Relaxed structures from a DFT study of Sb substituting for Si at the Σ5 (310)[001] symmetric tilt grain boundary in fluorite CoSi2

They can include metastable forms and reference structures, such as a clean host or a free molecule. Learned potentials proposed many of the starting structures, and made any amorphous part.

A slab (Co58SbSi115, net moment 1.6 μB), relaxed in r2SCAN with the first 30 atoms held:
174
Lattice="10.6311 0 0 0 8.4046 0 0 0 37.41" pbc="T T F"
Co 8.067 4.074 16.045
Si 1.344 8.139 16.164
Si 9.346 8.125 16.172
Si 1.404 2.187 16.713
Si 9.239 2.201 16.705
Co 5.44 6.574 16.734
Si 6.723 2.365 16.77
Si 3.931 2.54 16.78
Co 0.066 6.302 16.896
Co 10.599 3.744 17.556
Si 6.369 4.648 17.812
Co 4.032 4.795 17.834
Si 8.862 5.316 17.937
Co 2.718 0.79 18.036
Si 1.79 5.16 17.973
Si 3.649 7.077 18.015
Si 7.239 7.159 17.986
Co 8.003 0.861 18.071
Si 0.05 6.97 18.975
Si 9.291 2.719 19.149
Si 6.713 2.516 19.182
Si 1.285 2.681 19.154
Si 3.923 2.696 19.159
Co 5.461 6.512 19.225
Co 7.825 4.416 19.842
Si 6.624 0.042 19.986
Si 4.031 0.055 19.976
Si 9.226 0.244 19.969
Si 1.411 0.268 19.961
Co 2.617 4.339 19.97
Sb 0.003 1.524 6.189
Co 5.287 1.54 6.806
Si 9.374 5.739 6.815
Si 1.222 5.717 6.856
Si 3.983 5.653 6.881
Co 2.622 4.092 7.536
Si 9.17 8.124 7.535
Co 7.963 4.114 7.567
Si 1.449 8.136 7.559
Si 3.977 8.306 7.591
Si 6.631 8.352 7.648
Co 5.328 6.607 8.306
Si 1.348 2.412 8.441
Si 3.969 2.433 8.397
Si 6.638 2.423 8.396
Si 9.237 2.463 8.425
Co 10.629 6.647 8.548
Si 6.641 4.935 9.217
Si 9.268 4.932 9.247
Co 2.647 0.706 9.258
Co 8.004 0.725 9.265
Si 1.343 4.915 9.267
Si 3.982 4.9 9.251
Co 5.306 3.247 10.106
Co 10.619 3.237 10.059
Si 4.023 7.428 10.058
Si 6.638 7.431 10.067
Si 1.351 7.455 10.148
Si 9.286 7.465 10.161
Si 1.321 1.557 10.938
Si 3.988 1.551 10.918
Si 6.646 1.568 10.924
Co 2.696 5.764 10.935
Co 7.943 5.762 10.942
Si 9.313 1.558 10.951
Si 9.285 4.066 11.747
Si 1.34 4.068 11.754
Si 3.99 4.071 11.797
Si 6.629 4.082 11.775
Co 0.016 8.284 11.812
Co 5.321 8.269 11.764
Co 2.663 2.378 12.607
Co 7.963 2.398 12.62
Si 1.356 6.59 12.634
Si 9.294 6.598 12.623
Si 3.991 6.598 12.666
Si 6.652 6.603 12.657
Si 9.29 0.718 13.436
Co 10.616 4.893 13.414
Si 1.368 0.689 13.463
Si 4.013 0.724 13.472
Si 6.626 0.728 13.464
Co 5.31 4.904 13.506
Si 1.278 3.173 14.249
Si 9.323 3.196 14.279
Si 3.928 3.253 14.292
Si 6.683 3.257 14.304
Co 8.012 7.482 14.349
Co 2.678 7.455 14.375
Si 6.72 5.721 15.085
Si 9.321 5.744 15.106
Si 1.321 5.76 15.054
Co 10.624 1.394 15.157
Co 5.31 1.634 15.223
Si 3.96 5.67 15.24
Si 6.649 8.329 15.946
Co 2.461 4.046 15.96
Si 4.024 8.331 15.983
Co 5.304 1.787 20.725
Co 10.595 1.866 20.807
Si 1.344 6.004 20.831
Si 9.252 6.011 20.798
Si 3.96 5.982 20.881
Si 6.672 6.018 21.014
Si 9.229 3.546 21.624
Co 2.646 7.728 21.644
Si 1.321 3.53 21.663
Si 3.978 3.489 21.664
Si 6.601 3.498 21.658
Co 7.99 7.737 21.681
Si 1.309 1.005 22.491
Si 3.985 0.998 22.503
Si 6.614 0.993 22.511
Si 9.291 1.024 22.508
Co 10.588 5.203 22.468
Co 5.29 5.163 22.565
Co 2.65 2.677 23.328
Co 7.937 2.69 23.322
Si 1.319 6.87 23.339
Si 3.961 6.874 23.354
Si 6.623 6.886 23.379
Si 9.28 6.878 23.367
Co 5.294 0.155 24.202
Co 10.617 0.16 24.159
Si 3.959 4.335 24.221
Si 6.621 4.341 24.232
Si 1.303 4.363 24.171
Si 9.282 4.357 24.179
Si 1.31 1.843 24.989
Si 9.273 1.843 25.01
Si 3.982 1.857 25.027
Si 6.615 1.855 25.036
Co 7.934 6.032 25.048
Co 2.648 6.025 25.055
Si 1.357 7.763 25.808
Si 9.239 7.757 25.817
Co 5.295 3.548 25.937
Co 10.622 3.508 25.879
Si 3.974 7.72 25.892
Si 6.587 7.699 25.916
Co 2.644 1.033 26.689
Co 7.926 0.999 26.707
Si 1.308 5.205 26.722
Si 9.295 5.205 26.677
Si 3.903 5.183 26.776
Si 6.67 5.194 26.771
Co 10.626 6.972 27.404
Si 9.303 2.639 27.535
Si 1.286 2.66 27.563
Si 3.955 2.695 27.564
Si 6.65 2.716 27.611
Co 5.243 6.834 27.667
Si 1.266 0.211 28.345
Si 6.637 0.119 28.397
Si 3.932 0.202 28.386
Si 9.239 0.173 28.419
Co 8.12 4.363 28.449
Co 2.523 4.35 28.566
Si 9.394 6.152 29.03
Si 1.229 6.143 29.167
Co 5.305 1.802 29.27
Co 10.579 1.846 29.3
Si 6.543 5.895 29.252
Si 3.79 6.162 29.255
Si 4.199 3.629 29.944
Co 10.581 4.327 30.049
Co 2.517 7.828 30.049
Si 8.759 2.903 30.141
Co 7.923 7.54 30.076
Si 1.772 2.871 30.151
Co 6.561 3.64 30.224
Si 6.991 1.158 30.643
Si 3.637 1.241 30.692
Si 8.255 5.232 30.916

A slab (Co58SbSi115, net moment 0.9 μB), relaxed in r2SCAN with the first 30 atoms held:
174
Lattice="10.6311 0 0 0 8.4046 0 0 0 37.41" pbc="T T F"
Co 8.067 4.074 16.045
Si 1.344 8.139 16.164
Si 9.346 8.125 16.172
Si 1.404 2.187 16.713
Si 9.239 2.201 16.705
Co 5.44 6.574 16.734
Si 6.723 2.365 16.77
Si 3.931 2.54 16.78
Co 0.066 6.302 16.896
Co 10.599 3.744 17.556
Si 6.369 4.648 17.812
Co 4.032 4.795 17.834
Si 8.862 5.316 17.937
Co 2.718 0.79 18.036
Si 1.79 5.16 17.973
Si 3.649 7.077 18.015
Si 7.239 7.159 17.986
Co 8.003 0.861 18.071
Si 0.05 6.97 18.975
Si 9.291 2.719 19.149
Si 6.713 2.516 19.182
Si 1.285 2.681 19.154
Si 3.923 2.696 19.159
Co 5.461 6.512 19.225
Co 7.825 4.416 19.842
Si 6.624 0.042 19.986
Si 4.031 0.055 19.976
Si 9.226 0.244 19.969
Si 1.411 0.268 19.961
Co 2.617 4.339 19.97
Si 10.623 1.47 6.513
Sb 5.315 4.46 6.453
Si 1.263 5.677 6.814
Si 9.37 5.665 6.818
Co 5.324 1.803 6.893
Si 1.391 8.178 7.542
Co 2.868 4.179 7.551
Co 7.764 4.165 7.551
Si 9.224 8.18 7.553
Si 4.072 8.39 7.601
Si 6.585 8.388 7.601
Co 5.313 6.516 8.21
Si 1.391 2.476 8.337
Si 9.239 2.47 8.35
Si 3.996 2.445 8.535
Si 6.639 2.437 8.543
Co 10.625 6.592 8.491
Co 2.672 0.722 9.217
Co 7.96 0.724 9.249
Si 1.394 4.928 9.231
Si 9.233 4.924 9.233
Si 4.016 4.919 9.327
Si 6.615 4.917 9.326
Co 0.003 3.264 10.006
Si 4.022 7.419 10.021
Si 6.606 7.415 10.016
Si 1.34 7.466 10.104
Si 9.299 7.467 10.117
Co 5.312 3.241 10.233
Si 1.316 1.573 10.89
Si 9.323 1.578 10.905
Co 2.688 5.788 10.946
Co 7.945 5.786 10.943
Si 3.978 1.53 10.955
Si 6.649 1.541 10.969
Si 1.329 4.074 11.733
Si 9.298 4.071 11.723
Co 5.316 8.245 11.749
Si 3.964 4.096 11.845
Si 6.654 4.104 11.841
Co 0.015 8.298 11.789
Co 2.64 2.38 12.603
Co 7.984 2.401 12.617
Si 1.342 6.606 12.626
Si 9.301 6.614 12.612
Si 3.985 6.599 12.68
Si 6.654 6.608 12.667
Si 9.3 0.719 13.422
Co 10.612 4.9 13.4
Si 1.354 0.69 13.452
Si 4.009 0.724 13.466
Si 6.629 0.725 13.457
Co 5.307 4.917 13.539
Si 1.269 3.179 14.249
Si 9.33 3.2 14.28
Si 3.916 3.252 14.297
Si 6.69 3.257 14.309
Co 8.019 7.488 14.347
Co 2.67 7.462 14.371
Si 1.316 5.762 15.046
Si 6.735 5.728 15.096
Si 9.324 5.745 15.103
Co 10.624 1.397 15.158
Co 5.31 1.633 15.214
Si 3.945 5.673 15.255
Si 6.65 8.33 15.945
Co 2.452 4.047 15.962
Si 4.022 8.332 15.981
Co 5.304 1.787 20.725
Co 10.595 1.866 20.808
Si 1.343 6.004 20.832
Si 9.252 6.011 20.798
Si 3.96 5.981 20.881
Si 6.673 6.018 21.014
Si 9.229 3.546 21.624
Co 2.646 7.728 21.644
Si 1.321 3.53 21.664
Si 3.979 3.489 21.665
Si 6.601 3.497 21.659
Co 7.99 7.737 21.681
Si 1.31 1.005 22.491
Si 3.985 0.997 22.504
Si 6.614 0.993 22.511
Si 9.291 1.024 22.508
Co 10.588 5.203 22.469
Co 5.29 5.163 22.565
Co 2.651 2.677 23.328
Co 7.937 2.69 23.322
Si 1.319 6.87 23.339
Si 3.961 6.873 23.354
Si 6.623 6.886 23.379
Si 9.28 6.877 23.367
Co 5.294 0.154 24.202
Co 10.617 0.159 24.159
Si 3.96 4.335 24.221
Si 6.621 4.341 24.232
Si 1.303 4.363 24.171
Si 9.282 4.356 24.18
Si 1.31 1.843 24.99
Si 9.273 1.843 25.011
Si 3.982 1.856 25.027
Si 6.615 1.854 25.036
Co 7.934 6.031 25.048
Co 2.648 6.024 25.054
Si 1.357 7.762 25.808
Si 9.239 7.757 25.817
Co 5.295 3.547 25.937
Co 10.622 3.508 25.879
Si 3.974 7.72 25.892
Si 6.587 7.698 25.916
Co 2.643 1.032 26.689
Co 7.926 0.999 26.708
Si 1.308 5.205 26.722
Si 9.295 5.204 26.677
Si 3.903 5.183 26.776
Si 6.67 5.193 26.771
Co 10.626 6.972 27.405
Si 9.303 2.638 27.535
Si 1.286 2.66 27.563
Si 3.955 2.694 27.563
Si 6.65 2.715 27.613
Co 5.243 6.834 27.667
Si 1.266 0.21 28.346
Si 6.637 0.119 28.397
Si 3.932 0.201 28.386
Si 9.239 0.173 28.42
Co 8.12 4.362 28.448
Co 2.525 4.351 28.563
Si 9.393 6.152 29.03
Si 1.228 6.141 29.168
Co 5.303 1.801 29.272
Co 10.579 1.846 29.3
Si 6.544 5.894 29.252
Si 3.79 6.161 29.254
Si 4.199 3.629 29.943
Si 8.758 2.902 30.141
Co 10.577 4.329 30.052
Co 7.922 7.54 30.076
Co 2.516 7.826 30.05
Si 1.77 2.877 30.151
Co 6.56 3.639 30.223
Si 6.991 1.158 30.643
Si 3.631 1.243 30.69
Si 8.255 5.232 30.916

A slab (Co58SbSi115, net moment 0.6 μB), relaxed in r2SCAN with the first 30 atoms held:
174
Lattice="10.6311 0 0 0 8.4046 0 0 0 37.41" pbc="T T F"
Co 8.067 4.074 16.045
Si 1.344 8.139 16.164
Si 9.346 8.125 16.172
Si 1.404 2.187 16.713
Si 9.239 2.201 16.705
Co 5.44 6.574 16.734
Si 6.723 2.365 16.77
Si 3.931 2.54 16.78
Co 0.066 6.302 16.896
Co 10.599 3.744 17.556
Si 6.369 4.648 17.812
Co 4.032 4.795 17.834
Si 8.862 5.316 17.937
Co 2.718 0.79 18.036
Si 1.79 5.16 17.973
Si 3.649 7.077 18.015
Si 7.239 7.159 17.986
Co 8.003 0.861 18.071
Si 0.05 6.97 18.975
Si 9.291 2.719 19.149
Si 6.713 2.516 19.182
Si 1.285 2.681 19.154
Si 3.923 2.696 19.159
Co 5.461 6.512 19.225
Co 7.825 4.416 19.842
Si 6.624 0.042 19.986
Si 4.031 0.055 19.976
Si 9.226 0.244 19.969
Si 1.411 0.268 19.961
Co 2.617 4.339 19.97
Si 10.623 1.451 6.503
Co 5.287 1.533 6.808
Si 9.371 5.75 6.824
Si 1.227 5.725 6.862
Si 3.936 5.68 6.882
Co 2.614 4.083 7.545
Co 7.977 4.1 7.561
Si 1.392 8.198 7.587
Si 9.22 8.179 7.566
Si 3.965 8.306 7.597
Si 6.634 8.349 7.654
Co 5.323 6.604 8.299
Si 1.301 2.383 8.418
Si 3.968 2.435 8.399
Si 6.643 2.421 8.401
Si 9.284 2.43 8.398
Co -0.001 6.637 8.54
Si 3.979 4.898 9.248
Si 6.645 4.932 9.205
Si 9.268 4.924 9.246
Co 2.662 0.712 9.265
Co 7.988 0.727 9.275
Si 1.341 4.91 9.27
Co 5.308 3.253 10.104
Co 10.616 3.251 10.077
Si 4.024 7.426 10.056
Si 6.633 7.428 10.064
Si 1.349 7.46 10.143
Si 9.289 7.468 10.153
Si 1.318 1.562 10.93
Si 3.994 1.557 10.922
Si 6.642 1.575 10.928
Si 9.314 1.562 10.945
Co 2.695 5.77 10.935
Co 7.941 5.765 10.936
Si 1.345 4.071 11.759
Si 3.99 4.077 11.795
Si 6.628 4.087 11.775
Si 9.278 4.07 11.752
Co 0.015 8.284 11.82
Co 5.321 8.269 11.762
Co 2.665 2.381 12.606
Co 7.961 2.401 12.621
Si 1.354 6.593 12.634
Si 9.294 6.6 12.62
Si 3.992 6.599 12.668
Si 6.652 6.604 12.656
Si 9.287 0.722 13.434
Co 10.615 4.896 13.412
Si 1.37 0.692 13.461
Si 4.014 0.725 13.472
Si 6.625 0.729 13.463
Co 5.31 4.905 13.506
Si 1.278 3.176 14.248
Si 9.323 3.198 14.279
Si 3.928 3.255 14.292
Si 6.683 3.259 14.304
Co 8.011 7.484 14.347
Co 2.679 7.458 14.373
Si 6.72 5.722 15.085
Si 9.321 5.747 15.105
Si 1.323 5.762 15.054
Co 10.624 1.397 15.156
Co 5.31 1.635 15.222
Si 3.96 5.671 15.239
Si 6.65 8.329 15.945
Co 2.46 4.047 15.961
Si 4.025 8.332 15.982
Co 5.307 1.788 20.727
Co 10.594 1.863 20.809
Si 1.345 6.007 20.826
Si 9.251 6.01 20.789
Si 3.957 5.985 20.878
Si 6.678 6.022 21.007
Si 9.233 3.544 21.629
Si 1.312 3.533 21.653
Si 3.979 3.494 21.66
Si 6.61 3.495 21.667
Co 2.635 7.727 21.655
Co 7.999 7.739 21.677
Si 1.284 0.992 22.511
Si 3.979 1 22.492
Si 6.631 1 22.497
Si 9.301 1.019 22.522
Co 10.588 5.211 22.455
Co 5.298 5.172 22.56
Co 2.63 2.679 23.313
Co 7.959 2.68 23.346
Si 1.302 6.879 23.358
Si 3.947 6.866 23.357
Si 6.639 6.889 23.368
Si 9.301 6.893 23.36
Co 5.311 0.161 24.175
Co 10.587 0.166 24.222
Si 3.937 4.343 24.182
Si 1.276 4.359 24.165
Si 6.661 4.369 24.204
Si 9.294 4.369 24.186
Si 6.636 1.839 25.041
Si 1.286 1.863 24.976
Si 3.99 1.86 24.974
Co 7.99 6.074 25.038
Si 9.251 1.846 25.084
Co 2.606 5.998 25.077
Co 5.303 3.548 25.848
Si 3.938 7.722 25.8
Co 10.609 3.536 25.901
Si 1.299 7.721 25.865
Si 6.624 7.73 25.873
Si 9.277 7.757 25.924
Co 2.635 1.023 26.618
Si 6.646 5.238 26.662
Si 9.308 5.261 26.73
Si 3.861 5.092 26.761
Si 1.329 5.178 26.808
Co 7.868 1.058 26.878
Si 1.345 2.681 27.501
Si 3.999 2.65 27.486
Si 6.742 2.937 27.517
Co 5.184 6.768 27.454
Si 9.317 2.794 27.596
Co 0.047 6.884 27.597
Si 4.002 0.166 28.243
Si 1.395 0.242 28.334
Si 6.607 8.208 28.389
Co 7.987 4.576 28.458
Co 2.66 4.208 28.701
Sb 9.311 0.199 28.81
Co 5.567 1.683 28.876
Si 3.873 6.134 29.224
Co 0.227 2.023 29.336
Si 6.228 5.796 29.272
Si 1.412 6.128 29.281
Si 9.631 5.804 29.48
Si 4.465 3.417 29.891
Co 2.697 7.946 29.968
Si 9.146 3.348 30.066
Co 7.767 7.196 30.1
Si 2.196 2.485 30.283
Co 6.804 3.269 30.29
Co 0.63 4.249 30.31
Si 6.725 0.843 30.684
Si 4.276 0.989 30.689
Si 7.699 5.228 31.105

A slab (Co58SbSi115, net moment 0.9 μB), relaxed in r2SCAN with the first 30 atoms held:
174
Lattice="10.6311 0 0 0 8.4046 0 0 0 37.41" pbc="T T F"
Co 8.067 4.074 16.045
Si 1.344 8.139 16.164
Si 9.346 8.125 16.172
Si 1.404 2.187 16.713
Si 9.239 2.201 16.705
Co 5.44 6.574 16.734
Si 6.723 2.365 16.77
Si 3.931 2.54 16.78
Co 0.066 6.302 16.896
Co 10.599 3.744 17.556
Si 6.369 4.648 17.812
Co 4.032 4.795 17.834
Si 8.862 5.316 17.937
Co 2.718 0.79 18.036
Si 1.79 5.16 17.973
Si 3.649 7.077 18.015
Si 7.239 7.159 17.986
Co 8.003 0.861 18.071
Si 0.05 6.97 18.975
Si 9.291 2.719 19.149
Si 6.713 2.516 19.182
Si 1.285 2.681 19.154
Si 3.923 2.696 19.159
Co 5.461 6.512 19.225
Co 7.825 4.416 19.842
Si 6.624 0.042 19.986
Si 4.031 0.055 19.976
Si 9.226 0.244 19.969
Si 1.411 0.268 19.961
Co 2.617 4.339 19.97
Sb 1.287 5.776 6.391
Si 10.588 1.546 6.482
Si 9.189 5.749 6.843
Co 5.357 1.841 6.926
Si 5.306 4.302 7.04
Co 2.974 4.152 7.589
Co 7.646 4.179 7.569
Si 1.275 8.227 7.584
Si 9.222 8.216 7.566
Si 4.138 8.39 7.609
Si 6.619 8.382 7.605
Co 5.34 6.495 8.228
Si 1.4 2.478 8.319
Si 9.216 2.474 8.335
Si 3.979 2.394 8.547
Co 10.582 6.56 8.481
Si 6.672 2.398 8.578
Co 2.662 0.678 9.171
Si 1.406 4.929 9.189
Si 9.203 4.909 9.227
Co 7.981 0.71 9.281
Si 4.015 4.935 9.373
Si 6.617 4.927 9.385
Co 0.005 3.271 9.978
Si 4.021 7.416 10.028
Si 6.619 7.418 10.037
Si 1.317 7.443 10.09
Si 9.308 7.444 10.124
Co 5.304 3.232 10.216
Si 3.961 1.509 10.944
Si 1.32 1.566 10.863
Si 9.335 1.583 10.91
Co 2.674 5.792 10.941
Si 6.65 1.531 10.983
Co 7.949 5.779 10.967
Si 1.322 4.073 11.719
Si 9.306 4.066 11.724
Si 3.955 4.093 11.841
Si 6.652 4.093 11.845
Co 5.308 8.244 11.754
Co 0.021 8.302 11.783
Co 2.635 2.371 12.588
Co 7.983 2.398 12.619
Si 1.338 6.605 12.63
Si 9.306 6.616 12.621
Si 3.979 6.594 12.682
Si 6.65 6.605 12.676
Si 9.302 0.715 13.425
Co 10.616 4.894 13.403
Si 1.354 0.685 13.452
Si 4.004 0.722 13.471
Si 6.63 0.72 13.46
Co 5.3 4.903 13.529
Si 1.271 3.174 14.244
Si 3.907 3.245 14.293
Si 9.33 3.197 14.28
Si 6.691 3.256 14.313
Co 2.669 7.46 14.373
Co 8.017 7.486 14.352
Si 1.316 5.76 15.047
Si 6.726 5.724 15.094
Si 9.323 5.743 15.103
Co 10.625 1.397 15.158
Co 5.31 1.633 15.212
Si 3.949 5.672 15.251
Si 6.649 8.33 15.947
Co 2.454 4.044 15.958
Si 4.022 8.331 15.981
Co 5.304 1.787 20.725
Co 10.595 1.866 20.807
Si 1.343 6.004 20.832
Si 9.252 6.01 20.798
Si 3.96 5.981 20.881
Si 6.673 6.018 21.014
Si 9.229 3.545 21.624
Co 2.646 7.727 21.644
Si 1.321 3.53 21.664
Si 3.978 3.489 21.665
Si 6.601 3.497 21.659
Co 7.99 7.737 21.681
Si 1.309 1.005 22.491
Si 3.985 0.997 22.503
Si 6.614 0.993 22.511
Si 9.291 1.024 22.508
Co 10.588 5.202 22.469
Co 5.29 5.163 22.565
Co 2.651 2.676 23.328
Co 7.937 2.69 23.323
Si 1.319 6.87 23.339
Si 3.961 6.873 23.354
Si 6.623 6.886 23.379
Si 9.28 6.877 23.367
Co 5.294 0.155 24.202
Co 10.617 0.159 24.159
Si 3.959 4.335 24.221
Si 6.621 4.341 24.232
Si 1.303 4.363 24.171
Si 9.281 4.356 24.18
Si 1.31 1.843 24.99
Si 9.273 1.843 25.01
Si 3.982 1.856 25.027
Si 6.615 1.854 25.036
Co 7.934 6.031 25.048
Co 2.648 6.024 25.055
Si 1.357 7.762 25.808
Si 9.239 7.757 25.817
Co 5.294 3.547 25.937
Co 10.622 3.508 25.879
Si 3.974 7.72 25.892
Si 6.587 7.698 25.916
Co 2.643 1.032 26.689
Co 7.926 0.999 26.708
Si 1.308 5.205 26.722
Si 9.295 5.205 26.677
Si 3.903 5.182 26.776
Si 6.67 5.193 26.771
Co 10.626 6.972 27.405
Si 9.303 2.638 27.535
Si 1.286 2.66 27.563
Si 3.955 2.694 27.564
Si 6.65 2.715 27.612
Co 5.243 6.834 27.667
Si 1.266 0.211 28.346
Si 6.637 0.118 28.397
Si 3.932 0.201 28.386
Si 9.239 0.173 28.421
Co 8.12 4.363 28.448
Co 2.523 4.35 28.565
Si 9.394 6.151 29.03
Si 1.229 6.142 29.167
Co 5.304 1.801 29.271
Co 10.579 1.846 29.3
Si 6.542 5.893 29.252
Si 3.791 6.16 29.254
Si 4.198 3.628 29.944
Co 10.581 4.327 30.05
Si 8.759 2.903 30.14
Co 7.922 7.538 30.076
Co 2.517 7.825 30.05
Si 1.772 2.873 30.152
Co 6.561 3.638 30.224
Si 6.992 1.157 30.643
Si 3.635 1.24 30.691
Si 8.253 5.232 30.916

A slab (Co58SbSi115, net moment 1.7 μB), relaxed in r2SCAN with the first 30 atoms held:
174
Lattice="10.6311 0 0 0 8.4046 0 0 0 37.41" pbc="T T F"
Co 8.067 4.074 16.045
Si 1.344 8.139 16.164
Si 9.346 8.125 16.172
Si 1.404 2.187 16.713
Si 9.239 2.201 16.705
Co 5.44 6.574 16.734
Si 6.723 2.365 16.77
Si 3.931 2.54 16.78
Co 0.066 6.302 16.896
Co 10.599 3.744 17.556
Si 6.369 4.648 17.812
Co 4.032 4.795 17.834
Si 8.862 5.316 17.937
Co 2.718 0.79 18.036
Si 1.79 5.16 17.973
Si 3.649 7.077 18.015
Si 7.239 7.159 17.986
Co 8.003 0.861 18.071
Si 0.05 6.97 18.975
Si 9.291 2.719 19.149
Si 6.713 2.516 19.182
Si 1.285 2.681 19.154
Si 3.923 2.696 19.159
Co 5.461 6.512 19.225
Co 7.825 4.416 19.842
Si 6.624 0.042 19.986
Si 4.031 0.055 19.976
Si 9.226 0.244 19.969
Si 1.411 0.268 19.961
Co 2.617 4.339 19.97
Sb 9.347 5.845 6.34
Si 0.042 1.52 6.486
Co 5.271 1.56 6.818
Si 4.03 5.604 6.865
Si 1.357 5.793 6.887
Co 2.651 4.071 7.546
Co 7.995 4.092 7.608
Si 1.399 8.225 7.581
Si 3.981 8.315 7.62
Si 9.313 8.257 7.617
Si 6.6 8.382 7.664
Co 5.329 6.616 8.295
Si 1.319 2.39 8.427
Si 3.975 2.431 8.432
Si 6.644 2.44 8.416
Si 9.301 2.432 8.41
Co 0.003 6.619 8.511
Co 7.99 0.724 9.249
Si 6.638 4.934 9.218
Co 2.658 0.704 9.272
Si 1.349 4.901 9.263
Si 3.989 4.905 9.258
Si 9.285 4.928 9.259
Co 10.627 3.249 10.081
Co 5.31 3.254 10.121
Si 1.333 7.443 10.123
Si 4.027 7.423 10.067
Si 6.637 7.431 10.069
Si 9.293 7.455 10.138
Si 1.321 1.558 10.935
Si 3.995 1.555 10.931
Si 6.647 1.568 10.927
Si 9.314 1.559 10.938
Co 2.693 5.77 10.932
Co 7.943 5.768 10.937
Si 1.347 4.075 11.763
Si 3.987 4.078 11.802
Si 6.634 4.088 11.783
Si 9.283 4.072 11.751
Co 0.014 8.279 11.802
Co 5.326 8.269 11.767
Co 2.663 2.38 12.611
Co 7.968 2.397 12.618
Si 1.353 6.593 12.633
Si 9.299 6.599 12.62
Si 3.991 6.599 12.666
Si 6.654 6.604 12.659
Si 9.294 0.715 13.429
Co 10.616 4.896 13.42
Si 1.364 0.686 13.456
Si 4.012 0.723 13.471
Si 6.629 0.73 13.466
Co 5.311 4.906 13.508
Si 1.277 3.174 14.251
Si 9.324 3.196 14.28
Si 3.928 3.256 14.294
Si 6.684 3.257 14.302
Co 8.013 7.483 14.346
Co 2.677 7.457 14.373
Si 6.72 5.723 15.086
Si 9.321 5.747 15.107
Si 1.324 5.763 15.055
Co 10.624 1.395 15.155
Co 5.31 1.634 15.222
Si 3.96 5.672 15.239
Si 6.65 8.328 15.944
Co 2.461 4.047 15.961
Si 4.024 8.331 15.982
Co 5.304 1.787 20.725
Co 10.595 1.866 20.807
Si 1.343 6.004 20.832
Si 9.252 6.011 20.798
Si 3.96 5.981 20.881
Si 6.673 6.018 21.014
Si 9.229 3.546 21.624
Co 2.646 7.728 21.644
Si 1.321 3.53 21.664
Si 3.979 3.489 21.664
Si 6.601 3.497 21.659
Co 7.99 7.737 21.681
Si 1.31 1.005 22.491
Si 3.985 0.998 22.504
Si 6.614 0.993 22.511
Si 9.291 1.024 22.507
Co 10.588 5.203 22.469
Co 5.29 5.163 22.566
Co 2.651 2.677 23.328
Co 7.937 2.69 23.322
Si 1.319 6.87 23.339
Si 3.961 6.874 23.354
Si 6.624 6.886 23.379
Si 9.28 6.878 23.367
Co 5.294 0.155 24.202
Co 10.617 0.16 24.159
Si 3.959 4.335 24.221
Si 6.621 4.341 24.232
Si 1.303 4.363 24.171
Si 9.282 4.356 24.18
Si 1.31 1.843 24.989
Si 9.273 1.843 25.01
Si 3.982 1.857 25.027
Si 6.615 1.854 25.036
Co 7.934 6.031 25.048
Co 2.648 6.025 25.055
Si 1.357 7.763 25.808
Si 9.239 7.757 25.817
Co 5.295 3.548 25.937
Co 10.622 3.508 25.879
Si 3.974 7.72 25.892
Si 6.587 7.699 25.916
Co 2.644 1.032 26.689
Co 7.926 0.999 26.708
Si 1.308 5.205 26.722
Si 9.295 5.204 26.677
Si 3.903 5.183 26.777
Si 6.67 5.194 26.771
Co 10.626 6.971 27.404
Si 9.303 2.638 27.535
Si 1.286 2.66 27.563
Si 3.955 2.695 27.564
Si 6.65 2.716 27.612
Co 5.243 6.834 27.667
Si 1.266 0.211 28.345
Si 6.637 0.119 28.397
Si 3.932 0.202 28.386
Si 9.239 0.172 28.419
Co 8.12 4.363 28.449
Co 2.523 4.35 28.566
Si 9.394 6.151 29.03
Si 1.229 6.142 29.167
Co 5.305 1.801 29.27
Co 10.579 1.845 29.3
Si 6.543 5.895 29.252
Si 3.79 6.162 29.255
Si 4.199 3.628 29.944
Co 10.581 4.327 30.049
Co 2.516 7.828 30.049
Si 8.759 2.902 30.141
Co 7.923 7.54 30.076
Si 1.772 2.871 30.151
Co 6.561 3.64 30.224
Si 6.991 1.158 30.644
Si 3.637 1.241 30.692
Si 8.255 5.232 30.915
